Relaxed structures from a DFT study of these cases:
- Ge in place of one Al atom in the top plane of the Al-terminated Al3Ta(110) surface
- Ge in place of one Al atom 1.1 Å below the Al-terminated Al3Ta(110) surface
- Ge in place of one Al atom 4.0 Å below the Al-terminated Al3Ta(110) surface
- Ge in place of one Al atom 5.3 Å below the Al-terminated Al3Ta(110) surface

They can include metastable forms, forms that only their symmetry keeps from distorting, and reference structures, such as a clean host or a free molecule. Many lattices were held, and may come from another functional. Learned potentials proposed many of the starting structures, and made any amorphous part.

A slab (41 Al, 1 Ge and 12 Ta atoms), relaxed in rev-vdW-DF2 with the first 18 atoms held:
54
Lattice="8.5481 0 0 -4.2741 8.1571 0 0 0 24.4" pbc="T T F"
Al 2.137 1.359 5.5
Al 6.411 1.359 5.5
Al -2.137 4.079 5.5
Al 2.137 4.079 5.5
Al -2.137 6.798 5.5
Al 2.137 6.798 5.5
Ta 0 0 6.859
Al 4.274 0 6.859
Al 0 2.719 6.859
Ta 4.274 2.719 6.859
Ta 0 5.438 6.859
Al 4.274 5.438 6.859
Al 2.137 1.359 8.219
Al 6.411 1.359 8.219
Al -2.137 4.079 8.219
Al 2.137 4.079 8.219
Al -2.137 6.798 8.219
Al 2.137 6.798 8.219
Al 0 0 9.591
Ta 4.274 0 9.61
Ta 0.001 2.718 9.61
Al 4.274 2.719 9.588
Al 0 5.438 9.588
Ta 4.273 5.439 9.609
Al 2.138 1.359 10.945
Al 6.412 1.36 10.938
Al -2.137 4.078 10.934
Al 2.137 4.078 10.943
Al -2.138 6.797 10.938
Al 2.136 6.798 10.944
Ta 0 0 12.32
Al 4.275 0 12.316
Al 0 2.718 12.317
Ta 4.277 2.72 12.315
Ta -0.003 5.437 12.314
Al 4.275 5.44 12.317
Al 6.408 1.356 13.63
Al -2.137 4.078 13.637
Al 2.137 4.078 13.644
Al -2.135 6.801 13.63
Al 2.138 1.359 13.651
Al 2.135 6.798 13.65
Ta 4.274 0 15.025
Ta -0.008 2.72 15.015
Ta 4.282 5.438 15.015
Al 4.251 2.716 15.218
Al 0.022 5.442 15.218
Al 0 0 15.252
Al 2.129 1.372 16.296
Al 6.387 1.357 16.265
Ge -2.137 4.079 16.256
Al 2.137 4.079 16.294
Al -2.114 6.8 16.265
Al 2.145 6.785 16.295

A slab (41 Al, 1 Ge and 12 Ta atoms), relaxed in rev-vdW-DF2 with the first 18 atoms held:
54
Lattice="8.5481 0 0 -4.2741 8.1571 0 0 0 24.4" pbc="T T F"
Al 2.137 1.359 5.5
Al 6.411 1.359 5.5
Al -2.137 4.079 5.5
Al 2.137 4.079 5.5
Al -2.137 6.798 5.5
Al 2.137 6.798 5.5
Ta 0 0 6.859
Al 4.274 0 6.859
Al 0 2.719 6.859
Ta 4.274 2.719 6.859
Ta 0 5.438 6.859
Al 4.274 5.438 6.859
Al 2.137 1.359 8.219
Al 6.411 1.359 8.219
Al -2.137 4.079 8.219
Al 2.137 4.079 8.219
Al -2.137 6.798 8.219
Al 2.137 6.798 8.219
Al 0 0 9.596
Ta 4.274 0 9.608
Ta 0 2.717 9.612
Al 4.275 2.72 9.587
Al 0.001 5.437 9.587
Ta 4.274 5.44 9.612
Al 2.135 1.359 10.939
Al 6.413 1.358 10.939
Al -2.137 4.078 10.942
Al 2.137 4.078 10.942
Al -2.139 6.798 10.939
Al 2.139 6.798 10.939
Al 4.274 0 12.301
Al 0.001 2.712 12.319
Ta 4.274 2.724 12.31
Ta 0 5.433 12.31
Al 4.275 5.445 12.319
Ta 0 0 12.351
Al 2.161 1.363 13.634
Al 6.387 1.363 13.634
Al -2.137 4.078 13.646
Al 2.137 4.079 13.646
Al -2.113 6.794 13.634
Al 2.113 6.794 13.634
Ta 4.274 0 15.009
Ta 0 2.661 15.021
Ta 4.274 5.496 15.021
Al 4.274 2.747 15.208
Al 0 5.41 15.209
Ge 0 0 15.345
Al 2.185 1.363 16.284
Al 6.363 1.362 16.284
Al -2.137 4.078 16.289
Al 2.137 4.079 16.289
Al -2.089 6.795 16.284
Al 2.089 6.795 16.284

A slab (41 Al, 1 Ge and 12 Ta atoms), relaxed in rev-vdW-DF2 with the first 18 atoms held:
54
Lattice="8.5481 0 0 -4.2741 8.1571 0 0 0 24.4" pbc="T T F"
Al 2.137 1.359 5.5
Al 6.411 1.359 5.5
Al -2.137 4.079 5.5
Al 2.137 4.079 5.5
Al -2.137 6.798 5.5
Al 2.137 6.798 5.5
Ta 0 0 6.859
Al 4.274 0 6.859
Al 0 2.719 6.859
Ta 4.274 2.719 6.859
Ta 0 5.438 6.859
Al 4.274 5.438 6.859
Al 2.137 1.359 8.219
Al 6.411 1.359 8.219
Al -2.137 4.079 8.219
Al 2.137 4.079 8.219
Al -2.137 6.798 8.219
Al 2.137 6.798 8.219
Ta 4.274 0.007 9.608
Ta 0 2.712 9.608
Al 4.274 2.721 9.586
Al 0.001 5.438 9.58
Al -4.274 8.155 9.586
Ta 4.274 5.438 9.653
Al 2.137 1.36 10.943
Al 6.411 1.36 10.943
Al -2.106 4.073 10.936
Al 2.106 4.073 10.935
Al -2.106 6.803 10.936
Al 2.106 6.803 10.935
Al 4.274 0.013 12.312
Al 0 2.707 12.312
Ta 4.274 2.761 12.309
Ta 0 5.438 12.304
Ge 4.275 5.438 12.311
Ta 4.274 8.116 12.309
Al 2.137 1.36 13.642
Al 6.411 1.36 13.643
Al -2.098 4.076 13.646
Al 2.098 4.076 13.646
Al -2.098 6.801 13.647
Al 2.098 6.801 13.646
Ta 4.274 0.006 15.014
Ta 0 2.714 15.014
Ta 4.274 5.439 14.95
Al 4.274 2.726 15.239
Al 4.274 8.152 15.239
Al 0 5.439 15.261
Al 2.137 1.36 16.279
Al 6.411 1.36 16.279
Al 2.143 4.085 16.275
Al 6.404 4.085 16.275
Al -2.143 6.793 16.275
Al 2.144 6.794 16.275

A slab (41 Al, 1 Ge and 12 Ta atoms), relaxed in rev-vdW-DF2 with the first 18 atoms held:
54
Lattice="8.5481 0 0 -4.2741 8.1571 0 0 0 24.4" pbc="T T F"
Al 2.137 1.359 5.5
Al 6.411 1.359 5.5
Al -2.137 4.079 5.5
Al 2.137 4.079 5.5
Al -2.137 6.798 5.5
Al 2.137 6.798 5.5
Ta 0 0 6.859
Al 4.274 0 6.859
Al 0 2.719 6.859
Ta 4.274 2.719 6.859
Ta 0 5.438 6.859
Al 4.274 5.438 6.859
Al 2.137 1.359 8.219
Al 6.411 1.359 8.219
Al -2.137 4.079 8.219
Al 2.137 4.079 8.219
Al -2.137 6.798 8.219
Al 2.137 6.798 8.219
Al 0.002 0.001 9.586
Ta 4.274 0 9.618
Ta 0.014 2.735 9.626
Al 4.322 2.702 9.574
Ta 4.261 5.423 9.626
Al -0.047 5.456 9.574
Al 2.138 1.348 10.948
Al 6.413 1.357 10.949
Al -2.136 6.801 10.948
Al 2.137 6.809 10.947
Al -2.136 4.079 10.95
Ge 2.138 4.079 10.953
Ta 0.001 0.001 12.308
Al 4.277 0.001 12.32
Al -0.047 2.703 12.335
Ta 4.262 2.734 12.301
Ta 0.014 5.425 12.3
Al 4.325 5.457 12.335
Al 2.14 1.362 13.653
Al 6.408 1.357 13.657
Al -2.135 4.08 13.663
Al 2.139 4.08 13.668
Al -2.13 6.803 13.657
Al 2.138 6.797 13.653
Ta 4.276 0.001 15.02
Ta 0.004 2.723 15.022
Ta 4.274 5.436 15.022
Al 4.277 2.719 15.248
Al 0.003 5.44 15.248
Al 0.003 0.001 15.251
Al 2.141 1.362 16.291
Al 6.415 1.361 16.292
Al -2.133 4.08 16.295
Al 2.14 4.079 16.304
Al -2.134 6.798 16.292
Al 2.14 6.797 16.292
